Relaxed structures from a DFT study of Al on W's site at the 1/2⟨111⟩ 71° mixed dislocation in W (Im-3m)

They can include metastable forms and reference structures, such as a clean host or a free molecule. Learned potentials proposed many of the starting structures, and made any amorphous part.

The defect in the dipole's cell (AlW608), relaxed in PBEsol with the first 414 atoms held:
609
Lattice="37.532 0 -0.4553 1.2473 31.2353 0.4388 0 0 8.1959" pbc="T T T"
W 36.922 8.81 -0.157
W 33.022 10.916 -0.154
W 36.726 13.341 -0.213
W 25.342 1.913 -0.13
W 33.29 2.059 -0.055
W 29.279 4.149 -0.1
W 21.42 4.219 -0.142
W 37.208 4.397 -0.07
W 25.363 6.362 -0.116
W 33.159 6.452 -0.11
W 17.566 6.561 -0.118
W 29.231 8.595 -0.12
W 21.526 8.669 -0.101
W 25.385 10.83 -0.106
W 17.797 11.057 -0.054
W 37.399 0.061 0.01
W 13.908 8.953 -0.039
W 6.756 9.249 0.12
W 10.371 11.446 0.058
W 6.653 13.708 0.131
W 2.994 11.273 0.212
W 3.523 6.744 0.343
W 3.838 2.419 0.469
W 7.911 0.322 0.568
W 7.907 4.784 0.565
W 15.943 0.062 0.672
W 20.04 2.066 0.737
W 11.978 2.424 0.666
W 35.546 11.012 0.735
W 27.98 1.911 0.811
W 24.043 4.155 0.781
W 31.907 4.207 0.823
W 16.131 4.413 0.751
W 27.957 6.356 0.797
W 20.171 6.474 0.792
W 35.771 6.537 0.798
W 12.288 6.76 0.789
W 24.091 8.611 0.802
W 31.803 8.641 0.783
W 16.423 8.842 0.838
W 27.934 10.818 0.79
W 20.313 10.959 0.836
W 35.968 2.169 0.872
W 12.826 11.303 0.92
W 16.62 13.393 0.892
W 9.076 9.259 1.008
W 9.16 13.718 0.997
W 12.926 15.843 0.955
W 9.161 18.182 1.005
W 5.337 20.39 1.029
W 12.977 20.359 0.983
W 1.452 22.523 1.033
W 9.16 22.655 1.008
W 13.052 24.835 1.013
W 5.264 24.85 1.003
W 1.271 26.945 0.972
W 9.16 27.111 1.008
W 5.193 29.272 0.968
W 13.122 29.267 1.047
W 5.451 11.428 1.072
W 1.678 13.475 1.123
W 5.385 15.907 1.051
W 1.591 18.018 1.079
W 1.912 8.925 1.174
W 2.36 4.516 1.311
W 6.277 6.861 1.318
W 33.258 31.059 1.315
W 2.561 0.18 1.399
W 6.558 2.53 1.437
W 37.383 29.07 1.386
W 10.575 0.283 1.526
W 37.806 20.226 1.523
W 37.581 24.701 1.46
W 14.682 2.297 1.61
W 10.719 4.663 1.593
W 34.229 13.221 1.635
W 37.92 15.684 1.569
W 22.698 1.971 1.667
W 30.627 1.967 1.747
W 26.66 4.128 1.707
W 18.784 4.309 1.671
W 34.549 4.293 1.742
W 22.768 6.404 1.702
W 30.556 6.389 1.712
W 14.949 6.658 1.708
W 26.66 8.584 1.707
W 18.968 8.748 1.732
W 34.368 8.715 1.682
W 30.483 10.849 1.685
W 22.843 10.88 1.731
W 11.452 9.096 1.848
W 15.3 11.17 1.795
W 19.111 13.28 1.779
W 15.421 15.735 1.838
W 7.911 11.514 1.931
W 11.654 13.638 1.864
W 7.902 15.95 1.929
W 11.69 18.141 1.892
W 15.507 20.279 1.878
W 7.886 20.421 1.924
W 4.017 22.598 1.932
W 11.729 22.629 1.912
W 15.649 24.765 1.923
W 7.863 24.883 1.917
W 3.912 27.032 1.891
W 11.777 27.084 1.933
W 7.839 29.327 1.903
W 4.376 9.074 2.019
W 4.16 13.613 1.998
W 4.102 18.114 1.963
W 15.78 29.173 1.978
W 19.877 31.177 2.043
W 0.517 11.131 2.072
W 0.861 6.637 2.158
W 35.952 31.177 2.249
W 5.245 0.282 2.342
W 1.129 2.289 2.257
W 5.096 4.655 2.27
W 9.261 2.533 2.429
W 13.256 0.18 2.469
W 17.369 2.176 2.541
W 9.531 6.867 2.54
W 36.726 13.341 2.519
W 25.342 1.913 2.602
W 29.279 4.149 2.632
W 21.42 4.219 2.59
W 13.451 4.529 2.555
W 25.363 6.362 2.616
W 33.159 6.452 2.622
W 17.566 6.561 2.614
W 29.231 8.595 2.612
W 21.526 8.669 2.631
W 36.922 8.81 2.575
W 25.385 10.83 2.626
W 33.022 10.916 2.578
W 37.399 0.061 2.742
W 33.29 2.059 2.677
W 37.208 4.397 2.662
W 13.908 8.953 2.693
W 17.797 11.057 2.678
W 14.137 13.515 2.74
W 10.371 11.446 2.79
W 10.42 15.925 2.807
W 14.206 18.062 2.78
W 6.628 18.173 2.849
W 10.435 20.409 2.82
W 6.588 22.644 2.835
W 14.294 22.57 2.815
W 2.66 24.786 2.824
W 10.456 24.877 2.831
W 6.541 27.09 2.815
W 2.529 29.18 2.769
W 10.478 29.326 2.844
W 6.756 9.249 2.852
W 2.994 11.273 2.944
W 6.653 13.708 2.863
W 2.88 15.809 2.904
W 2.798 20.323 2.869
W 14.401 27.02 2.856
W 3.523 6.744 3.075
W 3.838 2.419 3.201
W 7.911 0.322 3.3
W 7.907 4.784 3.297
W 15.943 0.062 3.404
W 11.978 2.424 3.398
W 27.98 1.911 3.543
W 20.04 2.066 3.469
W 24.043 4.155 3.513
W 16.131 4.413 3.483
W 27.957 6.356 3.529
W 20.171 6.474 3.524
W 35.771 6.537 3.53
W 12.288 6.76 3.521
W 24.091 8.611 3.534
W 31.803 8.641 3.515
W 27.934 10.818 3.522
W 35.546 11.012 3.467
W 35.968 2.169 3.604
W 31.907 4.207 3.555
W 16.423 8.842 3.57
W 20.313 10.959 3.568
W 16.62 13.393 3.624
W 9.076 9.259 3.741
W 12.826 11.303 3.652
W 9.16 13.718 3.729
W 12.926 15.843 3.687
W 9.161 18.182 3.737
W 12.977 20.359 3.715
W 9.16 22.655 3.74
W 13.052 24.835 3.745
W 5.264 24.85 3.735
W 1.271 26.945 3.704
W 9.16 27.111 3.74
W 5.193 29.272 3.7
W 5.451 11.428 3.804
W 5.385 15.907 3.783
W 1.591 18.018 3.811
W 5.337 20.39 3.761
W 1.452 22.523 3.765
W 13.122 29.267 3.779
W 1.912 8.925 3.906
W 1.678 13.475 3.855
W 2.36 4.516 4.043
W 6.277 6.861 4.05
W 33.258 31.059 4.047
W 2.561 0.18 4.131
W 37.383 29.07 4.118
W 6.558 2.53 4.169
W 37.581 24.701 4.192
W 10.576 0.283 4.258
W 14.682 2.297 4.342
W 10.719 4.663 4.325
W 37.92 15.684 4.301
W 37.806 20.226 4.255
W 22.698 1.971 4.399
W 26.66 4.128 4.439
W 18.784 4.309 4.403
W 22.768 6.404 4.434
W 30.556 6.389 4.444
W 14.949 6.658 4.44
W 26.66 8.584 4.439
W 34.368 8.715 4.414
W 30.483 10.849 4.417
W 34.229 13.221 4.367
W 30.627 1.967 4.479
W 34.549 4.293 4.474
W 18.968 8.748 4.464
W 22.843 10.88 4.463
W 15.3 11.17 4.526
W 19.111 13.28 4.511
W 11.452 9.096 4.58
W 11.655 13.638 4.596
W 15.421 15.735 4.57
W 11.69 18.141 4.624
W 15.507 20.279 4.61
W 11.729 22.629 4.644
W 7.863 24.883 4.649
W 3.912 27.032 4.623
W 7.839 29.327 4.635
W 7.911 11.514 4.663
W 4.16 13.613 4.73
W 7.902 15.95 4.661
W 4.102 18.114 4.695
W 7.886 20.421 4.656
W 4.017 22.598 4.664
W 15.649 24.765 4.655
W 11.777 27.084 4.665
W 15.78 29.173 4.71
W 4.376 9.074 4.751
W 0.517 11.131 4.804
W 19.877 31.177 4.775
W 0.861 6.637 4.89
W 1.129 2.289 4.989
W 5.096 4.655 5.002
W 35.952 31.177 4.981
W 5.245 0.282 5.074
W 13.256 0.18 5.201
W 9.261 2.533 5.161
W 25.342 1.913 5.334
W 17.369 2.176 5.273
W 21.42 4.219 5.322
W 13.451 4.529 5.287
W 25.363 6.362 5.348
W 17.566 6.561 5.346
W 9.53 6.866 5.272
W 29.231 8.595 5.344
W 36.922 8.81 5.307
W 33.022 10.916 5.31
W 36.726 13.341 5.251
W 33.29 2.059 5.409
W 29.279 4.149 5.364
W 37.207 4.397 5.394
W 33.159 6.452 5.354
W 21.526 8.669 5.363
W 13.908 8.953 5.425
W 25.385 10.83 5.358
W 17.797 11.057 5.41
W 37.399 0.061 5.474
W 10.371 11.446 5.522
W 14.137 13.515 5.472
W 10.42 15.925 5.539
W 14.206 18.062 5.511
W 14.294 22.57 5.547
W 6.541 27.09 5.547
W 2.529 29.18 5.501
W 6.756 9.249 5.584
W 6.653 13.708 5.595
W 2.88 15.809 5.636
W 6.628 18.173 5.581
W 2.798 20.323 5.601
W 10.435 20.409 5.552
W 6.588 22.644 5.567
W 2.66 24.786 5.556
W 10.456 24.877 5.563
W 14.401 27.02 5.588
W 10.478 29.326 5.576
W 2.994 11.273 5.676
W 3.523 6.744 5.807
W 3.838 2.419 5.933
W 7.911 0.322 6.032
W 7.907 4.784 6.029
W 15.943 0.062 6.136
W 11.978 2.424 6.13
W 20.04 2.066 6.201
W 24.043 4.155 6.245
W 16.131 4.413 6.215
W 31.803 8.641 6.246
W 35.546 11.012 6.199
W 27.98 1.911 6.275
W 35.968 2.169 6.336
W 31.907 4.207 6.287
W 27.957 6.356 6.261
W 20.171 6.474 6.256
W 35.771 6.537 6.262
W 12.288 6.76 6.253
W 24.091 8.611 6.266
W 16.423 8.842 6.302
W 27.934 10.818 6.254
W 20.313 10.959 6.3
W 12.826 11.303 6.384
W 16.62 13.393 6.356
W 12.926 15.843 6.419
W 12.977 20.359 6.447
W 1.271 26.945 6.436
W 5.193 29.272 6.432
W 9.076 9.26 6.472
W 5.451 11.428 6.536
W 9.16 13.718 6.46
W 5.385 15.907 6.515
W 1.591 18.018 6.543
W 9.161 18.182 6.469
W 5.337 20.39 6.493
W 1.452 22.523 6.497
W 9.16 22.655 6.472
W 13.052 24.835 6.477
W 5.264 24.85 6.467
W 9.16 27.111 6.472
W 13.122 29.267 6.511
W 1.912 8.925 6.638
W 1.678 13.475 6.587
W 2.36 4.516 6.775
W 6.277 6.861 6.782
W 33.258 31.059 6.779
W 2.561 0.18 6.863
W 6.558 2.53 6.901
W 37.581 24.701 6.924
W 37.383 29.07 6.85
W 10.575 0.283 6.99
W 37.92 15.684 7.033
W 37.806 20.226 6.987
W 22.698 1.971 7.132
W 14.682 2.297 7.074
W 18.784 4.309 7.135
W 10.719 4.663 7.057
W 34.368 8.715 7.146
W 30.483 10.849 7.149
W 34.229 13.221 7.099
W 30.627 1.967 7.211
W 26.66 4.128 7.171
W 34.549 4.293 7.206
W 22.768 6.404 7.166
W 30.556 6.389 7.176
W 14.949 6.658 7.172
W 26.66 8.584 7.171
W 18.968 8.748 7.196
W 22.843 10.88 7.195
W 19.111 13.28 7.243
W 11.452 9.096 7.312
W 15.3 11.17 7.259
W 11.654 13.638 7.328
W 15.421 15.735 7.302
W 15.507 20.279 7.342
W 7.911 11.514 7.395
W 7.902 15.95 7.393
W 4.102 18.114 7.427
W 11.69 18.141 7.356
W 7.886 20.421 7.388
W 4.017 22.598 7.396
W 11.729 22.629 7.376
W 15.649 24.765 7.387
W 7.863 24.883 7.381
W 3.912 27.032 7.355
W 11.777 27.084 7.397
W 15.78 29.173 7.442
W 7.839 29.327 7.367
W 4.376 9.074 7.483
W 0.517 11.131 7.536
W 4.16 13.613 7.462
W 19.877 31.177 7.507
W 0.861 6.637 7.622
W 1.129 2.289 7.721
W 5.096 4.655 7.734
W 35.952 31.177 7.713
W 5.245 0.282 7.806
W 13.256 0.18 7.933
W 9.261 2.532 7.893
W 17.369 2.176 8.005
W 13.451 4.529 8.019
W 9.531 6.866 8.004
W 14.137 13.515 8.204
W 14.206 18.062 8.244
W 2.529 29.18 8.234
W 10.42 15.925 8.271
W 6.628 18.173 8.313
W 2.798 20.323 8.333
W 10.435 20.409 8.284
W 6.588 22.644 8.299
W 14.294 22.57 8.279
W 2.66 24.786 8.288
W 10.456 24.877 8.295
W 14.401 27.02 8.32
W 6.541 27.09 8.279
W 10.478 29.326 8.308
W 2.88 15.809 8.368
W 29.192 13.068 -0.136
W 21.614 13.176 -0.066
W 26.338 24.34 0.191
W 22.382 26.702 0.159
W 22.567 31.056 0.245
W 26.562 28.699 0.288
W 30.727 26.587 0.449
W 30.575 30.957 0.372
W 34.691 28.95 0.457
W 35.299 20.11 0.642
W 34.959 24.602 0.556
W 31.718 13.127 0.75
W 35.431 15.556 0.688
W 31.657 17.634 0.716
W 31.419 22.174 0.69
W 24.13 13.097 0.821
W 27.919 15.29 0.785
W 24.166 17.599 0.845
W 27.892 19.745 0.769
W 24.394 22.127 0.839
W 20.399 15.503 0.875
W 16.709 17.96 0.934
W 20.522 20.07 0.917
W 16.854 22.492 0.981
W 20.882 24.579 1.004
W 17.039 26.93 1.042
W 25.114 26.563 1.121
W 21.144 28.939 1.105
W 25.246 30.954 1.189
W 29.263 28.709 1.281
W 29.521 24.381 1.401
W 33.46 26.723 1.404
W 33.9 22.317 1.541
W 34.138 17.768 1.591
W 30.36 19.819 1.64
W 26.659 13.059 1.709
W 30.434 15.336 1.662
W 26.663 17.521 1.716
W 26.741 21.986 1.687
W 22.893 15.394 1.759
W 19.202 17.846 1.821
W 22.991 19.932 1.791
W 19.4 22.397 1.873
W 23.543 24.472 1.926
W 19.695 26.823 1.963
W 23.849 28.806 2.051
W 27.909 30.916 2.147
W 27.915 26.458 2.154
W 31.982 28.821 2.247
W 36.144 26.841 2.33
W 36.426 22.428 2.415
W 32.295 24.493 2.374
W 32.94 15.433 2.54
W 36.625 17.899 2.472
W 32.816 19.974 2.5
W 29.192 13.066 2.596
W 25.399 15.315 2.636
W 29.162 17.541 2.578
W 29.049 21.988 2.602
W 21.614 13.177 2.666
W 17.91 15.62 2.723
W 21.686 17.722 2.702
W 25.444 19.786 2.652
W 21.921 22.283 2.744
W 18.023 20.182 2.766
W 18.258 24.679 2.829
W 26.31 24.378 2.926
W 22.381 26.703 2.892
W 18.455 29.061 2.905
W 26.561 28.704 3.021
W 22.567 31.055 2.977
W 30.574 30.958 3.104
W 30.723 26.581 3.178
W 34.691 28.95 3.189
W 34.958 24.603 3.289
W 35.431 15.556 3.421
W 31.654 17.633 3.449
W 35.3 20.109 3.375
W 31.422 22.172 3.431
W 31.717 13.127 3.482
W 27.92 15.291 3.518
W 27.906 19.725 3.514
W 24.131 13.097 3.554
W 20.398 15.504 3.608
W 24.169 17.605 3.582
W 24.363 22.134 3.581
W 16.71 17.96 3.667
W 20.522 20.071 3.651
W 16.855 22.491 3.714
W 20.88 24.577 3.738
W 17.039 26.929 3.775
W 21.143 28.939 3.837
W 25.119 26.562 3.863
W 25.247 30.955 3.921
W 29.262 28.708 4.011
W 29.539 24.378 4.136
W 33.461 26.724 4.136
W 34.137 17.767 4.322
W 33.901 22.315 4.27
W 26.659 13.058 4.44
W 30.436 15.334 4.393
W 26.658 17.518 4.445
W 30.361 19.822 4.375
W 26.726 21.966 4.413
W 22.894 15.394 4.489
W 22.993 19.93 4.521
W 19.201 17.847 4.552
W 19.398 22.397 4.604
W 23.546 24.473 4.658
W 19.695 26.824 4.695
W 23.848 28.808 4.783
W 27.919 26.45 4.891
W 27.91 30.915 4.88
W 31.981 28.822 4.977
W 36.427 22.429 5.148
W 32.298 24.496 5.104
W 36.145 26.841 5.062
W 36.625 17.898 5.204
W 32.817 19.973 5.233
W 29.192 13.067 5.328
W 32.939 15.434 5.273
W 29.163 17.536 5.314
W 21.614 13.178 5.399
W 25.4 15.314 5.369
W 21.684 17.723 5.435
W 25.456 19.807 5.4
W 29.015 22.002 5.357
W 17.91 15.62 5.455
W 18.023 20.183 5.499
W 21.922 22.284 5.483
W 18.258 24.678 5.563
W 22.383 26.702 5.625
W 18.454 29.061 5.637
W 26.332 24.315 5.661
W 22.567 31.056 5.71
W 26.563 28.701 5.753
W 30.574 30.958 5.836
W 30.733 26.59 5.908
W 34.692 28.95 5.921
W 34.958 24.601 6.021
W 35.299 20.11 6.106
W 31.718 13.126 6.215
W 27.919 15.29 6.248
W 35.431 15.556 6.153
W 31.655 17.636 6.181
W 27.908 19.718 6.248
W 31.422 22.175 6.153
W 24.13 13.098 6.286
W 20.399 15.504 6.339
W 24.165 17.597 6.307
W 24.368 22.141 6.317
W 16.709 17.96 6.398
W 20.522 20.071 6.381
W 16.852 22.491 6.446
W 20.88 24.578 6.468
W 17.038 26.929 6.507
W 25.121 26.555 6.588
W 21.143 28.939 6.569
W 29.262 28.708 6.745
W 25.247 30.954 6.653
W 29.574 24.391 6.864
W 33.462 26.724 6.868
W 33.895 22.316 7.003
W 30.434 15.337 7.125
W 34.138 17.768 7.055
W 30.36 19.826 7.11
Al 26.728 21.955 7.134
W 26.659 13.058 7.173
W 22.894 15.396 7.223
W 26.66 17.516 7.18
W 19.201 17.847 7.284
W 22.992 19.933 7.253
W 19.403 22.397 7.336
W 23.55 24.472 7.39
W 19.696 26.824 7.427
W 23.85 28.806 7.514
W 27.924 26.451 7.615
W 27.909 30.916 7.612
W 31.983 28.822 7.71
W 32.298 24.496 7.84
W 36.144 26.841 7.794
W 36.625 17.899 7.936
W 36.428 22.428 7.879
W 32.938 15.434 8.004
W 29.165 17.535 8.047
W 32.817 19.975 7.966
W 25.4 15.314 8.102
W 25.441 19.781 8.118
W 29.036 22.02 8.062
W 17.91 15.62 8.187
W 21.685 17.724 8.166
W 18.024 20.183 8.231
W 21.918 22.284 8.215
W 18.257 24.678 8.294
W 18.454 29.062 8.369
